Relaxed structures: R-3m YOF(0001) on R-3m Cs2O(0001)

4 cells of YOF(0001) on 3 of Cs2O(0001), with [11-20] along [10-10]; the film is strained by −5.0% and −5.0% in the plane and +5.4% along its normal. The learned potential PET-MAD placed the film on the substrate, for up to three pairs of terminations. DFT then relaxed up to 6 Å on each side of the interface, with the rest of the substrate held and the rest of the film rigid, and the same atoms of each slab alone.

The interface (18 Cs, 24 F, 33 O and 24 Y atoms), relaxed in r2SCAN+rVV10:
99
Lattice="0 7.1961 0 -6.232 -3.598 0 0 0 50.4" pbc="T T F"
Cs -4.149 0.002 6.612
Cs -6.226 3.6 6.612
Cs -2.072 3.6 6.612
O -2.079 -1.184 8.163
O -4.156 2.414 8.163
O -0.001 2.414 8.163
Cs -6.225 1.201 9.63
Cs -2.07 1.201 9.63
Cs -4.147 4.799 9.63
Cs -2.077 -1.199 12.944
Cs -4.155 2.399 12.944
Cs 0 2.399 12.944
O -4.155 -2.399 14.461
O -2.077 1.199 14.461
O 0 4.797 14.461
Cs -4.155 0 15.978
Cs 0 0 15.978
Cs -2.077 3.598 15.978
Cs -4.156 -2.389 19.239
Cs -2.109 1.194 19.242
Cs -0.001 4.8 19.238
O -2.111 3.622 20.723
O -0.012 7.168 20.7
O -4.144 0.013 20.766
Cs -0.024 2.389 22.178
Cs -2.077 -1.199 22.27
Cs -4.166 2.414 22.27
F -3.005 0.809 25.239
F -6.116 2.607 25.238
F -3.007 4.395 25.239
F -6.118 -0.991 25.27
Y -5.08 -2.794 26.403
Y -1.965 -0.993 26.396
Y -5.08 0.807 26.404
Y -1.967 2.604 26.404
O -4.039 -0.994 27.043
O -0.928 0.803 27.043
O -4.043 2.604 27.047
O -0.928 4.406 27.043
O -5.081 -2.793 28.735
O -1.965 -0.994 28.736
O -5.082 0.805 28.735
O -1.965 2.604 28.735
Y -4.042 -0.994 29.375
Y -0.927 0.805 29.375
Y -4.043 2.604 29.376
Y -0.927 4.404 29.375
F -6.12 -0.994 30.5
F -3.004 0.806 30.5
F -6.12 2.604 30.5
F -3.004 4.403 30.5
F -4.043 -0.994 31.897
F -0.927 0.805 31.897
F -4.043 2.604 31.897
F -0.927 4.403 31.897
Y -6.121 -0.994 33.022
Y -3.005 0.805 33.022
Y -6.121 2.604 33.022
Y -3.005 4.403 33.022
O -5.083 -2.794 33.653
O -1.967 -0.994 33.653
O -5.083 0.805 33.653
O -1.967 2.604 33.653
O -6.121 -0.994 35.379
O -3.005 0.805 35.379
O -6.121 2.604 35.379
O -3.005 4.403 35.379
Y -5.082 -2.794 36.012
Y -1.966 -0.995 36.012
Y -5.082 0.804 36.012
Y -1.966 2.603 36.012
F -4.044 -0.994 37.137
F -0.928 0.805 37.137
F -4.044 2.604 37.137
F -0.928 4.403 37.137
F -5.082 -2.793 38.512
F -1.966 -0.994 38.512
F -5.082 0.805 38.512
F -1.966 2.604 38.512
Y -4.048 -0.994 39.649
Y -0.932 0.805 39.649
Y -4.048 2.604 39.649
Y -0.932 4.403 39.649
O -6.122 -0.994 40.283
O -3.006 0.805 40.283
O -6.122 2.604 40.283
O -3.006 4.403 40.283
O -4.044 -0.994 41.986
O -0.928 0.805 41.986
O -4.044 2.604 41.986
O -0.928 4.403 41.986
Y -6.122 -0.996 42.632
Y -3.006 0.803 42.632
Y -6.122 2.602 42.632
Y -3.006 4.402 42.632
F -5.081 -2.789 43.795
F -1.965 -0.99 43.795
F -5.081 0.809 43.795
F -1.965 2.608 43.795

The strained slab of R-3m YOF(0001) alone (24 F, 24 O and 24 Y atoms), relaxed in r2SCAN+rVV10:
72
Lattice="0 7.1961 0 -6.232 -3.598 0 0 0 32" pbc="T T F"
F -6.119 -1.001 6.727
F -3.002 0.798 6.727
F -6.119 2.597 6.727
F -3.002 4.396 6.727
Y -5.08 -2.8 7.889
Y -1.964 -1.001 7.89
Y -5.08 0.798 7.889
Y -1.964 2.597 7.889
O -4.042 -1.001 8.533
O -0.925 0.798 8.533
O -4.041 2.597 8.533
O -0.925 4.396 8.533
O -5.081 -2.799 10.226
O -1.965 -1 10.225
O -5.081 0.799 10.226
O -1.965 2.598 10.225
Y -4.042 -1 10.867
Y -0.926 0.799 10.867
Y -4.042 2.598 10.868
Y -0.926 4.397 10.867
F -6.12 -1 11.993
F -3.003 0.799 11.993
F -6.12 2.598 11.993
F -3.003 4.397 11.993
F -4.043 -0.996 13.396
F -0.927 0.803 13.396
F -4.043 2.602 13.396
F -0.927 4.401 13.396
Y -6.122 -0.996 14.521
Y -3.006 0.803 14.521
Y -6.122 2.602 14.521
Y -3.006 4.401 14.521
O -5.083 -2.795 15.153
O -1.967 -0.996 15.153
O -5.083 0.803 15.153
O -1.967 2.602 15.153
O -6.121 -0.996 16.879
O -3.005 0.803 16.879
O -6.121 2.602 16.879
O -3.005 4.401 16.879
Y -5.083 -2.795 17.512
Y -1.967 -0.996 17.512
Y -5.083 0.803 17.512
Y -1.967 2.602 17.512
F -4.044 -0.996 18.636
F -0.928 0.803 18.636
F -4.044 2.602 18.636
F -0.928 4.401 18.636
F -5.082 -2.795 20.011
F -1.966 -0.996 20.011
F -5.082 0.803 20.011
F -1.966 2.602 20.011
Y -4.048 -0.995 21.148
Y -0.932 0.804 21.148
Y -4.048 2.603 21.148
Y -0.932 4.402 21.148
O -6.122 -0.996 21.783
O -3.006 0.803 21.783
O -6.122 2.603 21.783
O -3.006 4.401 21.783
O -4.044 -0.996 23.485
O -0.928 0.803 23.485
O -4.044 2.602 23.485
O -0.928 4.402 23.485
Y -6.122 -0.997 24.131
Y -3.006 0.802 24.131
Y -6.122 2.601 24.131
Y -3.006 4.4 24.131
F -5.082 -2.79 25.295
F -1.966 -0.991 25.295
F -5.082 0.808 25.295
F -1.966 2.607 25.295
